Relaxed structures from a DFT study of CO adsorbed on Co/Si-terminated CoSi(100) precovered with 3.8 CO per nm²

They can include metastable forms and reference structures, such as a clean host or a free molecule. Learned potentials proposed many of the starting structures, and made any amorphous part.

A slab (C7Co64O7Si64), relaxed in rev-vdW-DF2 with the first 64 atoms held:
142
Lattice="12.4992 0 0 0 12.4992 0 0 0 22.5" pbc="T T F"
Co 0 2.219 6
Co 6.25 2.219 6
Co 3.125 5.344 6
Co 9.374 5.344 6
Co 0 8.469 6
Co 6.25 8.469 6
Co 3.125 11.594 6
Co 9.374 11.594 6
Si 0.983 0 6.055
Si 7.232 0 6.055
Si 4.107 3.125 6.055
Si 10.357 3.125 6.055
Si 0.983 6.25 6.055
Si 7.232 6.25 6.055
Si 4.107 9.374 6.055
Si 10.357 9.374 6.055
Si 4.687 0.58 6.874
Si 10.937 0.58 6.874
Co 2.468 1.562 6.929
Co 8.718 1.562 6.929
Si 1.562 3.704 6.874
Si 7.812 3.704 6.874
Co 5.593 4.687 6.929
Co 11.842 4.687 6.929
Si 4.687 6.829 6.874
Si 10.937 6.829 6.874
Co 2.468 7.812 6.929
Co 8.718 7.812 6.929
Si 1.562 9.954 6.874
Si 7.812 9.954 6.874
Co 5.593 10.937 6.929
Co 11.842 10.937 6.929
Co 4.687 2.468 8.21
Co 10.937 2.468 8.21
Co 1.562 5.593 8.21
Co 7.812 5.593 8.21
Co 4.687 8.718 8.21
Co 10.937 8.718 8.21
Co 1.562 11.842 8.21
Co 7.812 11.842 8.21
Si 0.58 1.562 8.264
Si 6.829 1.562 8.264
Si 3.704 4.687 8.264
Si 9.954 4.687 8.264
Si 0.58 7.812 8.264
Si 6.829 7.812 8.264
Si 3.704 10.937 8.264
Si 9.954 10.937 8.264
Co 5.344 0 9.139
Co 11.594 0 9.139
Si 3.125 0.983 9.084
Si 9.374 0.983 9.084
Co 2.219 3.125 9.139
Co 8.469 3.125 9.139
Si 0 4.107 9.084
Si 6.25 4.107 9.084
Co 5.344 6.25 9.139
Co 11.594 6.25 9.139
Si 3.125 7.232 9.084
Si 9.374 7.232 9.084
Co 2.219 9.374 9.139
Co 8.469 9.374 9.139
Si 0 10.357 9.084
Si 6.25 10.357 9.084
Co 0.012 2.223 10.419
Co 6.263 2.207 10.415
Co 3.141 5.35 10.426
Co 9.382 5.35 10.425
Co 0.015 8.472 10.42
Co 6.26 8.47 10.423
Co 3.137 11.597 10.418
Co 9.387 11.596 10.419
Si 0.987 0.007 10.489
Si 7.237 0.006 10.491
Si 4.11 3.125 10.486
Si 10.358 3.132 10.492
Si 7.234 6.25 10.499
Si 0.988 6.26 10.493
Si 4.109 9.375 10.5
Si 10.363 9.38 10.491
Si 4.701 0.567 11.292
Si 10.951 0.568 11.291
Co 2.462 1.568 11.343
Co 8.714 1.568 11.343
Si 1.576 3.692 11.293
Si 7.819 3.69 11.303
Co 5.609 4.651 11.297
Co 11.829 4.692 11.345
Si 4.7 6.807 11.304
Si 10.952 6.817 11.294
Si 1.578 9.94 11.295
Si 7.827 9.943 11.293
Co 5.586 10.942 11.346
Co 11.836 10.944 11.345
Co 2.468 7.814 11.362
Co 8.71 7.817 11.352
Co 4.733 2.442 12.596
Co 10.981 2.437 12.601
Co 1.594 5.559 12.593
Co 7.853 5.567 12.624
Co 4.738 8.708 12.619
Co 10.983 8.688 12.6
Co 1.602 11.817 12.598
Co 7.857 11.817 12.599
Si 0.597 1.491 12.871
Si 6.846 1.504 12.876
Si 3.725 4.633 12.867
Si 9.971 4.609 12.878
Si 0.602 7.734 12.876
Si 6.855 7.75 12.889
Si 3.717 10.872 12.875
Si 9.975 10.868 12.868
Si 3.198 0.884 13.427
Si 9.45 0.877 13.428
Si 0.074 4.003 13.427
Si 6.304 4.039 13.436
Co 5.324 6.163 13.418
Si 9.452 7.131 13.433
Si 0.071 10.258 13.429
Si 6.329 10.265 13.431
Si 3.222 7.13 13.473
Co 2.238 2.994 13.562
Co 8.491 2.977 13.568
Co 11.61 6.112 13.572
Co 8.497 9.247 13.568
Co 2.223 9.251 13.564
Co 5.36 12.374 13.566
Co 11.609 12.367 13.568
C 5.494 0.034 15.31
C 11.733 0.024 15.313
C 8.573 3.117 15.315
C 2.375 3.167 15.304
C 11.73 6.269 15.317
C 2.329 9.377 15.313
C 8.602 9.386 15.314
O 2.471 3.298 16.447
O 5.593 0.161 16.453
O 11.823 0.151 16.457
O 8.638 3.226 16.463
O 11.819 6.396 16.46
O 2.404 9.486 16.459
O 8.684 9.504 16.459
